Relaxed surfaces of Y5Si3N9 (Cmce)

Miller indices refer to the conventional cell with roughly a = 10.4 Å, b = 11.0 Å, c = 15.4 Å. A slab's termination, or an adsorbate's site, needn't be the most stable one. Unless it was free, the lattice is the bulk crystal's, which may come from another functional.

A (101) slab (72 N, 24 Si and 40 Y atoms), relaxed in r2SCAN with the first 60 atoms held:
136
Lattice="10.913 0 0 0 18.4452 0 0 0 24.6851" pbc="T T F"
N 1.459 0.708 10.684
N 9.454 9.931 10.684
N 10.516 5.97 10.881
Y 2.873 6.375 10.863
N 0.397 15.192 10.881
Y 8.04 15.597 10.863
Y 5.566 1.39 11.142
Y 5.347 10.612 11.142
N 8.663 1.539 11.242
N 6.988 3.75 11.161
N 5.059 5.748 11.211
N 2.25 10.762 11.242
N 3.925 12.973 11.161
N 5.854 14.971 11.211
N 7.04 8.419 11.335
N 3.873 17.641 11.335
N 1.532 4.056 11.366
N 3.873 8.484 11.379
N 9.381 13.279 11.366
N 7.04 17.707 11.379
Y 8.329 5.885 11.593
Y 2.584 15.108 11.593
Y 10.87 2.151 11.653
Y 0.043 11.374 11.653
N 3.84 2.546 11.918
N 7.073 11.769 11.918
Y 0 8.046 11.961
Y 0 17.269 11.961
Si 8.047 2.851 12.123
Si 2.866 12.074 12.123
Si 2.591 3.506 12.562
Si 8.322 12.729 12.562
Y 5.457 7.534 12.724
Y 5.457 16.756 12.724
N 9.297 3.811 12.767
N 1.616 13.034 12.767
Y 5.413 4.206 13.032
Y 5.5 13.429 13.032
Y 2.873 0.472 13.092
Y 8.04 9.695 13.092
N 6.988 2.301 13.319
N 1.584 7.096 13.306
N 9.329 7.161 13.35
N 3.925 11.524 13.319
N 9.329 16.318 13.306
N 1.584 16.384 13.35
N 3.207 4.818 13.443
N 7.706 14.041 13.443
N 10.516 0.609 13.474
N 1.532 2.607 13.524
Y 0.109 4.968 13.544
N 0.397 9.832 13.474
N 9.381 11.83 13.524
Y 10.804 14.19 13.544
N 5.059 0.388 13.804
Y 2.584 9.205 13.822
N 5.854 9.61 13.804
Y 8.329 18.428 13.822
N 6.915 5.649 14.001
N 3.998 14.872 14.001
N 9.167 5.047 7.949
N 1.746 14.27 7.949
Y 5.458 1.747 8.001
Y 5.455 10.969 8.001
Si 8.14 6.173 8.506
Si 2.773 15.396 8.506
Y 0.174 6.991 8.803
Y 10.739 16.213 8.803
Y 8.76 3.092 9.038
N 8.688 7.67 9.042
Y 2.153 12.315 9.038
N 2.225 16.892 9.042
N 3.951 0.694 9.123
N 7.091 0.828 9.065
N 1.684 5.38 9.079
N 6.616 5.826 9.111
N 6.962 9.917 9.123
N 3.822 10.051 9.065
N 9.229 14.602 9.079
N 4.297 15.049 9.111
N 4.978 3.41 9.243
N 5.935 12.633 9.243
N 10.743 3.173 9.611
Y 5.643 7.808 9.63
N 0.17 12.396 9.611
Y 5.27 17.031 9.63
Y 2.724 2.773 9.75
Y 8.189 11.996 9.75
N 1.517 8.259 10.029
Si 8.179 9.005 10.03
N 9.396 17.482 10.029
Si 2.734 18.227 10.03
Si 5.831 4.628 10.099
Si 0.516 4.651 10.117
Si 5.082 13.85 10.099
Si 10.397 13.874 10.117
Si 8.145 0.147 10.339
Si 2.768 9.369 10.339
Si 2.689 6.211 14.346
Si 8.224 15.433 14.346
Si 0.374 1.73 14.586
Si 5.972 1.706 14.569
Si 4.941 10.929 14.569
Si 10.539 10.953 14.586
Si 8.191 6.575 14.655
N 3.939 7.321 14.656
Si 2.722 15.798 14.655
N 6.974 16.544 14.656
Y 8.181 3.584 14.935
Y 2.732 12.807 14.935
N 5.287 3.184 15.074
Y 10.726 7.772 15.055
N 5.626 12.407 15.074
Y 0.187 16.995 15.055
N 10.434 2.947 15.442
N 0.479 12.17 15.442
N 1.159 0.531 15.574
N 7.14 0.978 15.607
Y 3.303 3.265 15.648
N 1.634 5.529 15.621
N 9.407 5.663 15.562
N 7.682 7.91 15.643
N 9.754 9.754 15.574
N 3.773 10.2 15.607
Y 7.61 12.488 15.648
N 9.279 14.752 15.621
N 1.506 14.886 15.562
N 3.231 17.133 15.643
Y 5.283 8.589 15.882
Y 5.63 17.812 15.882
Si 2.683 0.184 16.179
Si 8.23 9.407 16.179
N 3.71 1.31 16.737
Y 0.002 4.611 16.684
N 7.203 10.533 16.737
Y 10.911 13.833 16.684

A (101) slab with O added as an adsorbate (72 N, 1 O, 24 Si and 40 Y atoms, net moment 2 μB), relaxed in r2SCAN with the first 92 atoms held:
137
Lattice="10.913 0 0 0 18.4452 0 0 0 24.6851" pbc="T T F"
N 9.167 5.047 6.699
N 1.746 14.27 6.699
Y 5.458 1.747 6.751
Y 5.455 10.969 6.751
Si 8.14 6.173 7.256
Si 2.773 15.396 7.256
Y 0.174 6.991 7.553
Y 10.739 16.213 7.553
N 7.091 0.828 7.815
Y 8.76 3.092 7.788
N 1.684 5.38 7.829
N 8.688 7.67 7.792
N 3.822 10.051 7.815
Y 2.153 12.315 7.788
N 9.229 14.602 7.829
N 2.225 16.892 7.792
N 3.951 0.694 7.873
N 6.616 5.826 7.861
N 6.962 9.917 7.873
N 4.297 15.049 7.861
N 4.978 3.41 7.993
N 5.935 12.633 7.993
N 10.743 3.173 8.361
Y 5.643 7.808 8.38
N 0.17 12.396 8.361
Y 5.27 17.031 8.38
Y 2.724 2.773 8.5
Y 8.189 11.996 8.5
Si 5.831 4.628 8.849
N 1.517 8.259 8.779
Si 8.179 9.005 8.78
Si 5.082 13.85 8.849
N 9.396 17.482 8.779
Si 2.734 18.227 8.78
Si 0.516 4.651 8.867
Si 10.397 13.874 8.867
Si 8.145 0.147 9.089
Si 2.768 9.369 9.089
N 1.459 0.708 9.434
N 9.454 9.931 9.434
N 10.516 5.97 9.631
Y 2.873 6.375 9.613
N 0.397 15.192 9.631
Y 8.04 15.597 9.613
Y 5.566 1.39 9.892
N 6.988 3.75 9.911
Y 5.347 10.612 9.892
N 3.925 12.973 9.911
N 8.663 1.539 9.992
N 5.059 5.748 9.961
N 2.25 10.762 9.992
N 5.854 14.971 9.961
N 1.532 4.056 10.116
N 7.04 8.419 10.085
N 3.873 8.484 10.129
N 9.381 13.279 10.116
N 3.873 17.641 10.085
N 7.04 17.707 10.129
Y 8.329 5.885 10.343
Y 2.584 15.108 10.343
Y 10.87 2.151 10.403
Y 0.043 11.374 10.403
N 3.84 2.546 10.668
Y 0 8.046 10.711
N 7.073 11.769 10.668
Y 0 17.269 10.711
Si 8.047 2.851 10.873
Si 2.866 12.074 10.873
Si 2.591 3.506 11.312
Si 8.322 12.729 11.312
N 9.297 3.811 11.517
Y 5.457 7.534 11.474
N 1.616 13.034 11.517
Y 5.457 16.756 11.474
Y 2.873 0.472 11.842
Y 5.413 4.206 11.782
Y 8.04 9.695 11.842
Y 5.5 13.429 11.782
N 6.988 2.301 12.069
N 1.584 7.096 12.056
N 9.329 7.161 12.1
N 3.925 11.524 12.069
N 9.329 16.318 12.056
N 1.584 16.384 12.1
N 10.516 0.609 12.224
N 3.207 4.818 12.193
N 0.397 9.832 12.224
N 7.706 14.041 12.193
N 1.532 2.607 12.274
Y 0.109 4.968 12.294
N 9.381 11.83 12.274
Y 10.804 14.19 12.294
Y 2.788 9.225 12.272
N 3.901 14.909 12.35
Y 8.138 18.398 12.314
N 6.967 5.797 12.435
N 5.078 0.392 12.584
N 5.824 9.624 12.564
Si 2.685 6.21 13.102
Si 8.226 15.457 13.103
Si 0.496 1.702 13.3
Si 5.95 1.692 13.286
Si 8.205 6.545 13.343
Si 4.993 10.971 13.306
Si 2.737 15.735 13.274
N 3.934 7.383 13.377
Si 10.543 10.94 13.355
N 6.97 16.592 13.383
Y 8.395 3.385 13.701
Y 10.878 7.799 13.749
Y 2.582 12.738 13.66
N 5.676 12.43 13.838
N 5.12 3.034 13.894
Y 0.236 17.18 13.87
N 1.698 0.672 14.009
N 1.569 14.733 14.148
N 10.587 2.875 14.292
N 9.302 5.517 14.267
N 1.486 5.744 14.345
N 9.758 9.717 14.311
N 0.411 12.159 14.27
N 3.405 16.934 14.257
N 7.111 1.091 14.416
N 7.66 7.848 14.378
N 3.866 10.265 14.422
Y 7.749 12.495 14.357
N 9.24 14.697 14.366
Y 5.378 8.58 14.645
Y 3.207 2.427 14.75
Y 5.455 17.8 14.727
Si 8.243 9.347 14.894
Si 2.521 18.082 15.219
Y 10.905 4.68 15.442
N 7.166 10.473 15.366
Y 0.06 13.991 15.445
N 3.725 0.665 15.845
O 1.196 17.326 15.84

A (101) slab with O added as an adsorbate (72 N, 1 O, 24 Si and 40 Y atoms), relaxed in r2SCAN with the first 92 atoms held:
137
Lattice="10.913 0 0 0 18.4452 0 0 0 24.6851" pbc="T T F"
N 9.167 5.047 6.699
N 1.746 14.27 6.699
Y 5.458 1.747 6.751
Y 5.455 10.969 6.751
Si 8.14 6.173 7.256
Si 2.773 15.396 7.256
Y 0.174 6.991 7.553
Y 10.739 16.213 7.553
N 7.091 0.828 7.815
Y 8.76 3.092 7.788
N 1.684 5.38 7.829
N 8.688 7.67 7.792
N 3.822 10.051 7.815
Y 2.153 12.315 7.788
N 9.229 14.602 7.829
N 2.225 16.892 7.792
N 3.951 0.694 7.873
N 6.616 5.826 7.861
N 6.962 9.917 7.873
N 4.297 15.049 7.861
N 4.978 3.41 7.993
N 5.935 12.633 7.993
N 10.743 3.173 8.361
Y 5.643 7.808 8.38
N 0.17 12.396 8.361
Y 5.27 17.031 8.38
Y 2.724 2.773 8.5
Y 8.189 11.996 8.5
Si 5.831 4.628 8.849
N 1.517 8.259 8.779
Si 8.179 9.005 8.78
Si 5.082 13.85 8.849
N 9.396 17.482 8.779
Si 2.734 18.227 8.78
Si 0.516 4.651 8.867
Si 10.397 13.874 8.867
Si 8.145 0.147 9.089
Si 2.768 9.369 9.089
N 1.459 0.708 9.434
N 9.454 9.931 9.434
N 10.516 5.97 9.631
Y 2.873 6.375 9.613
N 0.397 15.192 9.631
Y 8.04 15.597 9.613
Y 5.566 1.39 9.892
N 6.988 3.75 9.911
Y 5.347 10.612 9.892
N 3.925 12.973 9.911
N 8.663 1.539 9.992
N 5.059 5.748 9.961
N 2.25 10.762 9.992
N 5.854 14.971 9.961
N 1.532 4.056 10.116
N 7.04 8.419 10.085
N 3.873 8.484 10.129
N 9.381 13.279 10.116
N 3.873 17.641 10.085
N 7.04 17.707 10.129
Y 8.329 5.885 10.343
Y 2.584 15.108 10.343
Y 10.87 2.151 10.403
Y 0.043 11.374 10.403
N 3.84 2.546 10.668
Y 0 8.046 10.711
N 7.073 11.769 10.668
Y 0 17.269 10.711
Si 8.047 2.851 10.873
Si 2.866 12.074 10.873
Si 2.591 3.506 11.312
Si 8.322 12.729 11.312
N 9.297 3.811 11.517
Y 5.457 7.534 11.474
N 1.616 13.034 11.517
Y 5.457 16.756 11.474
Y 2.873 0.472 11.842
Y 5.413 4.206 11.782
Y 8.04 9.695 11.842
Y 5.5 13.429 11.782
N 6.988 2.301 12.069
N 1.584 7.096 12.056
N 9.329 7.161 12.1
N 3.925 11.524 12.069
N 9.329 16.318 12.056
N 1.584 16.384 12.1
N 10.516 0.609 12.224
N 3.207 4.818 12.193
N 0.397 9.832 12.224
N 7.706 14.041 12.193
N 1.532 2.607 12.274
Y 0.109 4.968 12.294
N 9.381 11.83 12.274
Y 10.804 14.19 12.294
Y 8.123 0.035 12.359
Y 2.802 9.279 12.359
N 3.879 14.949 12.445
N 7.022 5.748 12.457
N 5.032 0.45 12.621
N 5.859 9.663 12.584
Si 2.751 6.262 13.011
Si 8.21 15.45 13.083
Si 0.408 1.727 13.326
N 4.004 7.349 13.322
Si 10.53 10.949 13.333
Si 2.701 15.781 13.345
N 6.932 16.55 13.335
Si 5.997 1.744 13.363
Si 8.214 6.579 13.352
Si 4.95 10.98 13.351
Y 8.24 3.558 13.679
Y 2.651 12.757 13.679
Y 0.112 17.076 13.74
Y 10.797 7.845 13.768
N 5.605 12.472 13.847
N 5.382 3.241 13.892
N 1.315 0.544 14.244
N 10.485 2.938 14.214
N 0.441 12.168 14.215
N 7.195 0.972 14.323
N 9.368 5.621 14.281
N 1.579 5.772 14.316
N 9.713 9.757 14.304
N 3.758 10.226 14.335
N 1.523 14.838 14.273
N 7.642 7.882 14.36
Y 7.613 12.483 14.382
N 9.252 14.772 14.374
N 3.304 17.024 14.384
Y 3.39 3.06 14.52
Y 5.284 8.626 14.645
Y 5.663 17.831 14.674
Si 2.774 0.066 14.932
Si 8.196 9.375 14.9
O 2.189 4.838 15.364
N 7.145 10.496 15.434
Y 10.904 13.873 15.429
Y 0.005 4.605 15.459
N 3.859 1.101 15.568

A (101) slab with O added as an adsorbate (72 N, 1 O, 24 Si and 40 Y atoms, net moment 2 μB), relaxed in r2SCAN with the first 92 atoms held:
137
Lattice="10.913 0 0 0 18.4452 0 0 0 24.6851" pbc="T T F"
N 9.167 5.047 6.699
N 1.746 14.27 6.699
Y 5.458 1.747 6.751
Y 5.455 10.969 6.751
Si 8.14 6.173 7.256
Si 2.773 15.396 7.256
Y 0.174 6.991 7.553
Y 10.739 16.213 7.553
N 7.091 0.828 7.815
Y 8.76 3.092 7.788
N 1.684 5.38 7.829
N 8.688 7.67 7.792
N 3.822 10.051 7.815
Y 2.153 12.315 7.788
N 9.229 14.602 7.829
N 2.225 16.892 7.792
N 3.951 0.694 7.873
N 6.616 5.826 7.861
N 6.962 9.917 7.873
N 4.297 15.049 7.861
N 4.978 3.41 7.993
N 5.935 12.633 7.993
N 10.743 3.173 8.361
Y 5.643 7.808 8.38
N 0.17 12.396 8.361
Y 5.27 17.031 8.38
Y 2.724 2.773 8.5
Y 8.189 11.996 8.5
Si 5.831 4.628 8.849
N 1.517 8.259 8.779
Si 8.179 9.005 8.78
Si 5.082 13.85 8.849
N 9.396 17.482 8.779
Si 2.734 18.227 8.78
Si 0.516 4.651 8.867
Si 10.397 13.874 8.867
Si 8.145 0.147 9.089
Si 2.768 9.369 9.089
N 1.459 0.708 9.434
N 9.454 9.931 9.434
N 10.516 5.97 9.631
Y 2.873 6.375 9.613
N 0.397 15.192 9.631
Y 8.04 15.597 9.613
Y 5.566 1.39 9.892
N 6.988 3.75 9.911
Y 5.347 10.612 9.892
N 3.925 12.973 9.911
N 8.663 1.539 9.992
N 5.059 5.748 9.961
N 2.25 10.762 9.992
N 5.854 14.971 9.961
N 1.532 4.056 10.116
N 7.04 8.419 10.085
N 3.873 8.484 10.129
N 9.381 13.279 10.116
N 3.873 17.641 10.085
N 7.04 17.707 10.129
Y 8.329 5.885 10.343
Y 2.584 15.108 10.343
Y 10.87 2.151 10.403
Y 0.043 11.374 10.403
N 3.84 2.546 10.668
Y 0 8.046 10.711
N 7.073 11.769 10.668
Y 0 17.269 10.711
Si 8.047 2.851 10.873
Si 2.866 12.074 10.873
Si 2.591 3.506 11.312
Si 8.322 12.729 11.312
N 9.297 3.811 11.517
Y 5.457 7.534 11.474
N 1.616 13.034 11.517
Y 5.457 16.756 11.474
Y 2.873 0.472 11.842
Y 5.413 4.206 11.782
Y 8.04 9.695 11.842
Y 5.5 13.429 11.782
N 6.988 2.301 12.069
N 1.584 7.096 12.056
N 9.329 7.161 12.1
N 3.925 11.524 12.069
N 9.329 16.318 12.056
N 1.584 16.384 12.1
N 10.516 0.609 12.224
N 3.207 4.818 12.193
N 0.397 9.832 12.224
N 7.706 14.041 12.193
N 1.532 2.607 12.274
Y 0.109 4.968 12.294
N 9.381 11.83 12.274
Y 10.804 14.19 12.294
Y 8.135 0.024 12.317
N 7 5.764 12.427
Y 2.794 9.268 12.372
N 3.894 14.958 12.399
N 5.04 0.412 12.621
N 5.858 9.662 12.585
Si 2.741 6.256 13.043
Si 8.219 15.445 13.09
Si 0.432 1.735 13.322
Si 5.964 1.717 13.319
N 3.999 7.358 13.317
Si 10.516 10.935 13.332
Si 4.953 10.975 13.346
Si 2.699 15.729 13.321
Si 8.205 6.554 13.35
N 6.965 16.584 13.353
Y 8.355 3.557 13.703
Y 2.619 12.686 13.693
Y 0.13 17.087 13.73
Y 10.757 7.805 13.802
N 5.622 12.463 13.842
N 5.312 3.157 13.948
N 1.43 0.565 14.205
N 10.493 2.916 14.2
N 1.448 5.944 14.203
N 0.424 12.143 14.233
N 1.523 14.792 14.243
N 9.366 5.596 14.253
N 9.658 9.771 14.287
N 3.745 10.242 14.331
N 7.131 1.002 14.376
N 7.623 7.86 14.356
Y 7.616 12.429 14.397
N 9.27 14.78 14.37
N 3.322 16.92 14.387
Y 5.271 8.622 14.659
Y 5.608 17.794 14.723
Y 3.275 2.838 14.873
Si 8.161 9.353 14.901
Si 2.795 18.382 14.971
N 7.094 10.457 15.446
Y 10.906 13.866 15.431
Y 0.223 4.556 15.528
N 3.927 0.847 15.706
O 2.078 3.909 16.163

A (101) slab with O added as an adsorbate (72 N, 1 O, 24 Si and 40 Y atoms), relaxed in r2SCAN with the first 92 atoms held:
137
Lattice="10.913 0 0 0 18.4452 0 0 0 24.6851" pbc="T T F"
N 9.167 5.047 6.699
N 1.746 14.27 6.699
Y 5.458 1.747 6.751
Y 5.455 10.969 6.751
Si 8.14 6.173 7.256
Si 2.773 15.396 7.256
Y 0.174 6.991 7.553
Y 10.739 16.213 7.553
N 7.091 0.828 7.815
Y 8.76 3.092 7.788
N 1.684 5.38 7.829
N 8.688 7.67 7.792
N 3.822 10.051 7.815
Y 2.153 12.315 7.788
N 9.229 14.602 7.829
N 2.225 16.892 7.792
N 3.951 0.694 7.873
N 6.616 5.826 7.861
N 6.962 9.917 7.873
N 4.297 15.049 7.861
N 4.978 3.41 7.993
N 5.935 12.633 7.993
N 10.743 3.173 8.361
Y 5.643 7.808 8.38
N 0.17 12.396 8.361
Y 5.27 17.031 8.38
Y 2.724 2.773 8.5
Y 8.189 11.996 8.5
Si 5.831 4.628 8.849
N 1.517 8.259 8.779
Si 8.179 9.005 8.78
Si 5.082 13.85 8.849
N 9.396 17.482 8.779
Si 2.734 18.227 8.78
Si 0.516 4.651 8.867
Si 10.397 13.874 8.867
Si 8.145 0.147 9.089
Si 2.768 9.369 9.089
N 1.459 0.708 9.434
N 9.454 9.931 9.434
N 10.516 5.97 9.631
Y 2.873 6.375 9.613
N 0.397 15.192 9.631
Y 8.04 15.597 9.613
Y 5.566 1.39 9.892
N 6.988 3.75 9.911
Y 5.347 10.612 9.892
N 3.925 12.973 9.911
N 8.663 1.539 9.992
N 5.059 5.748 9.961
N 2.25 10.762 9.992
N 5.854 14.971 9.961
N 1.532 4.056 10.116
N 7.04 8.419 10.085
N 3.873 8.484 10.129
N 9.381 13.279 10.116
N 3.873 17.641 10.085
N 7.04 17.707 10.129
Y 8.329 5.885 10.343
Y 2.584 15.108 10.343
Y 10.87 2.151 10.403
Y 0.043 11.374 10.403
N 3.84 2.546 10.668
Y 0 8.046 10.711
N 7.073 11.769 10.668
Y 0 17.269 10.711
Si 8.047 2.851 10.873
Si 2.866 12.074 10.873
Si 2.591 3.506 11.312
Si 8.322 12.729 11.312
N 9.297 3.811 11.517
Y 5.457 7.534 11.474
N 1.616 13.034 11.517
Y 5.457 16.756 11.474
Y 2.873 0.472 11.842
Y 5.413 4.206 11.782
Y 8.04 9.695 11.842
Y 5.5 13.429 11.782
N 6.988 2.301 12.069
N 1.584 7.096 12.056
N 9.329 7.161 12.1
N 3.925 11.524 12.069
N 9.329 16.318 12.056
N 1.584 16.384 12.1
N 10.516 0.609 12.224
N 3.207 4.818 12.193
N 0.397 9.832 12.224
N 7.706 14.041 12.193
N 1.532 2.607 12.274
Y 0.109 4.968 12.294
N 9.381 11.83 12.274
Y 10.804 14.19 12.294
Y 8.107 0.042 12.35
Y 2.778 9.287 12.439
N 7.009 5.778 12.478
N 3.889 14.976 12.465
N 5.061 0.438 12.583
N 5.894 9.631 12.589
Si 2.701 6.225 13.085
Si 8.204 15.462 13.08
Si 0.388 1.716 13.334
Si 5.039 10.985 13.284
Si 10.54 10.958 13.334
N 6.932 16.569 13.335
Si 5.964 1.759 13.351
Si 8.235 6.576 13.354
N 3.984 7.315 13.376
Si 2.704 15.822 13.354
Y 8.273 3.513 13.687
Y 2.576 12.787 13.669
Y 0.075 17.055 13.748
N 5.302 3.249 13.844
Y 10.846 7.845 13.755
N 5.676 12.449 13.82
N 10.48 2.934 14.223
N 0.335 12.275 14.18
N 1.203 0.51 14.288
N 7.161 1.016 14.337
N 9.382 5.601 14.28
N 9.787 9.755 14.341
N 1.515 14.895 14.296
Y 3.295 3.261 14.384
N 1.652 5.551 14.373
N 7.715 7.877 14.398
N 3.947 10.121 14.369
O 2.58 10.604 14.356
Y 7.692 12.502 14.362
N 9.23 14.816 14.39
N 3.301 17.109 14.365
Y 5.413 8.51 14.608
Y 5.645 17.845 14.639
Si 2.719 0.149 14.901
Si 8.267 9.386 14.92
N 3.749 1.287 15.444
Y 0.008 4.644 15.432
N 7.204 10.51 15.421
Y 10.884 13.929 15.446

A (101) slab with O added as an adsorbate (72 N, 1 O, 24 Si and 40 Y atoms), relaxed in r2SCAN with the first 92 atoms held:
137
Lattice="10.913 0 0 0 18.4452 0 0 0 24.6851" pbc="T T F"
N 9.167 5.047 6.699
N 1.746 14.27 6.699
Y 5.458 1.747 6.751
Y 5.455 10.969 6.751
Si 8.14 6.173 7.256
Si 2.773 15.396 7.256
Y 0.174 6.991 7.553
Y 10.739 16.213 7.553
N 7.091 0.828 7.815
Y 8.76 3.092 7.788
N 1.684 5.38 7.829
N 8.688 7.67 7.792
N 3.822 10.051 7.815
Y 2.153 12.315 7.788
N 9.229 14.602 7.829
N 2.225 16.892 7.792
N 3.951 0.694 7.873
N 6.616 5.826 7.861
N 6.962 9.917 7.873
N 4.297 15.049 7.861
N 4.978 3.41 7.993
N 5.935 12.633 7.993
N 10.743 3.173 8.361
Y 5.643 7.808 8.38
N 0.17 12.396 8.361
Y 5.27 17.031 8.38
Y 2.724 2.773 8.5
Y 8.189 11.996 8.5
Si 5.831 4.628 8.849
N 1.517 8.259 8.779
Si 8.179 9.005 8.78
Si 5.082 13.85 8.849
N 9.396 17.482 8.779
Si 2.734 18.227 8.78
Si 0.516 4.651 8.867
Si 10.397 13.874 8.867
Si 8.145 0.147 9.089
Si 2.768 9.369 9.089
N 1.459 0.708 9.434
N 9.454 9.931 9.434
N 10.516 5.97 9.631
Y 2.873 6.375 9.613
N 0.397 15.192 9.631
Y 8.04 15.597 9.613
Y 5.566 1.39 9.892
N 6.988 3.75 9.911
Y 5.347 10.612 9.892
N 3.925 12.973 9.911
N 8.663 1.539 9.992
N 5.059 5.748 9.961
N 2.25 10.762 9.992
N 5.854 14.971 9.961
N 1.532 4.056 10.116
N 7.04 8.419 10.085
N 3.873 8.484 10.129
N 9.381 13.279 10.116
N 3.873 17.641 10.085
N 7.04 17.707 10.129
Y 8.329 5.885 10.343
Y 2.584 15.108 10.343
Y 10.87 2.151 10.403
Y 0.043 11.374 10.403
N 3.84 2.546 10.668
Y 0 8.046 10.711
N 7.073 11.769 10.668
Y 0 17.269 10.711
Si 8.047 2.851 10.873
Si 2.866 12.074 10.873
Si 2.591 3.506 11.312
Si 8.322 12.729 11.312
N 9.297 3.811 11.517
Y 5.457 7.534 11.474
N 1.616 13.034 11.517
Y 5.457 16.756 11.474
Y 2.873 0.472 11.842
Y 5.413 4.206 11.782
Y 8.04 9.695 11.842
Y 5.5 13.429 11.782
N 6.988 2.301 12.069
N 1.584 7.096 12.056
N 9.329 7.161 12.1
N 3.925 11.524 12.069
N 9.329 16.318 12.056
N 1.584 16.384 12.1
N 10.516 0.609 12.224
N 3.207 4.818 12.193
N 0.397 9.832 12.224
N 7.706 14.041 12.193
N 1.532 2.607 12.274
Y 0.109 4.968 12.294
N 9.381 11.83 12.274
Y 10.804 14.19 12.294
Y 8.111 0.052 12.348
Y 2.803 9.261 12.357
N 7.031 5.732 12.479
N 3.891 14.969 12.464
N 5.054 0.416 12.602
N 5.851 9.657 12.579
Si 2.7 6.231 13.076
Si 8.217 15.448 13.082
Si 0.372 1.732 13.331
Si 5.956 1.748 13.347
N 3.974 7.337 13.343
Si 10.533 10.946 13.336
Si 2.706 15.815 13.348
Si 8.219 6.584 13.36
Si 4.947 10.975 13.35
N 6.946 16.55 13.351
Y 8.252 3.556 13.679
Y 2.66 12.767 13.678
Y 0.053 17.052 13.745
N 5.249 3.2 13.835
Y 10.832 7.824 13.753
N 5.606 12.469 13.844
N 10.46 2.961 14.191
N 0.441 12.186 14.207
N 1.17 0.545 14.332
N 7.166 0.996 14.322
N 9.389 5.637 14.297
N 9.735 9.744 14.311
N 3.758 10.227 14.338
N 1.549 14.874 14.302
N 3.312 17.117 14.343
Y 3.211 3.329 14.366
N 1.646 5.556 14.356
N 7.636 7.888 14.356
Y 7.61 12.478 14.389
N 9.281 14.801 14.369
Y 5.274 8.615 14.64
Y 5.694 17.822 14.647
Si 2.644 0.081 14.93
Si 8.211 9.374 14.899
Y 0.024 4.633 15.439
N 7.165 10.504 15.428
Y 0.009 13.886 15.433
N 3.732 1.099 15.675
O 3.25 2.319 16.257

A (101) slab with S added as an adsorbate (72 N, 1 S, 24 Si and 40 Y atoms), relaxed in r2SCAN with the first 92 atoms held:
137
Lattice="10.913 0 0 0 18.4452 0 0 0 24.6851" pbc="T T F"
N 9.167 5.047 6.699
N 1.746 14.27 6.699
Y 5.458 1.747 6.751
Y 5.455 10.969 6.751
Si 8.14 6.173 7.256
Si 2.773 15.396 7.256
Y 0.174 6.991 7.553
Y 10.739 16.213 7.553
N 7.091 0.828 7.815
Y 8.76 3.092 7.788
N 1.684 5.38 7.829
N 8.688 7.67 7.792
N 3.822 10.051 7.815
Y 2.153 12.315 7.788
N 9.229 14.602 7.829
N 2.225 16.892 7.792
N 3.951 0.694 7.873
N 6.616 5.826 7.861
N 6.962 9.917 7.873
N 4.297 15.049 7.861
N 4.978 3.41 7.993
N 5.935 12.633 7.993
N 10.743 3.173 8.361
Y 5.643 7.808 8.38
N 0.17 12.396 8.361
Y 5.27 17.031 8.38
Y 2.724 2.773 8.5
Y 8.189 11.996 8.5
Si 5.831 4.628 8.849
N 1.517 8.259 8.779
Si 8.179 9.005 8.78
Si 5.082 13.85 8.849
N 9.396 17.482 8.779
Si 2.734 18.227 8.78
Si 0.516 4.651 8.867
Si 10.397 13.874 8.867
Si 8.145 0.147 9.089
Si 2.768 9.369 9.089
N 1.459 0.708 9.434
N 9.454 9.931 9.434
N 10.516 5.97 9.631
Y 2.873 6.375 9.613
N 0.397 15.192 9.631
Y 8.04 15.597 9.613
Y 5.566 1.39 9.892
N 6.988 3.75 9.911
Y 5.347 10.612 9.892
N 3.925 12.973 9.911
N 8.663 1.539 9.992
N 5.059 5.748 9.961
N 2.25 10.762 9.992
N 5.854 14.971 9.961
N 1.532 4.056 10.116
N 7.04 8.419 10.085
N 3.873 8.484 10.129
N 9.381 13.279 10.116
N 3.873 17.641 10.085
N 7.04 17.707 10.129
Y 8.329 5.885 10.343
Y 2.584 15.108 10.343
Y 10.87 2.151 10.403
Y 0.043 11.374 10.403
N 3.84 2.546 10.668
Y 0 8.046 10.711
N 7.073 11.769 10.668
Y 0 17.269 10.711
Si 8.047 2.851 10.873
Si 2.866 12.074 10.873
Si 2.591 3.506 11.312
Si 8.322 12.729 11.312
N 9.297 3.811 11.517
Y 5.457 7.534 11.474
N 1.616 13.034 11.517
Y 5.457 16.756 11.474
Y 2.873 0.472 11.842
Y 5.413 4.206 11.782
Y 8.04 9.695 11.842
Y 5.5 13.429 11.782
N 6.988 2.301 12.069
N 1.584 7.096 12.056
N 9.329 7.161 12.1
N 3.925 11.524 12.069
N 9.329 16.318 12.056
N 1.584 16.384 12.1
N 10.516 0.609 12.224
N 3.207 4.818 12.193
N 0.397 9.832 12.224
N 7.706 14.041 12.193
N 1.532 2.607 12.274
Y 0.109 4.968 12.294
N 9.381 11.83 12.274
Y 10.804 14.19 12.294
Y 8.105 0.059 12.35
N 7.032 5.726 12.437
Y 2.787 9.25 12.355
N 3.886 14.956 12.464
N 5.054 0.438 12.582
N 5.876 9.664 12.617
Si 8.163 15.491 13.016
Si 2.702 6.224 13.083
Si 0.389 1.723 13.333
Si 8.212 6.55 13.342
N 3.98 7.323 13.333
Si 10.496 10.951 13.326
N 6.911 16.584 13.305
Si 5.96 1.752 13.35
Si 4.91 10.951 13.359
Si 2.701 15.807 13.35
Y 8.266 3.52 13.682
Y 10.794 7.855 13.739
Y 2.681 12.776 13.675
N 5.308 3.247 13.846
Y 0.089 17.073 13.762
N 5.523 12.446 13.895
N 10.475 2.938 14.22
N 9.577 9.771 14.239
N 0.407 12.171 14.219
N 1.213 0.527 14.292
N 7.158 1.003 14.331
N 9.39 5.608 14.269
N 3.708 10.185 14.317
N 1.541 14.85 14.28
Y 3.303 3.255 14.388
N 1.66 5.546 14.374
N 7.603 7.786 14.383
N 9.304 15.071 14.39
N 3.287 17.097 14.361
Y 7.481 12.254 14.571
Y 5.24 8.598 14.68
Y 5.65 17.837 14.66
Si 2.728 0.144 14.896
Si 8.124 9.276 14.927
N 3.776 1.269 15.43
Y 0.009 4.648 15.43
Y 0.049 13.843 15.479
N 7.019 10.292 15.563
S 8.423 14.537 15.89
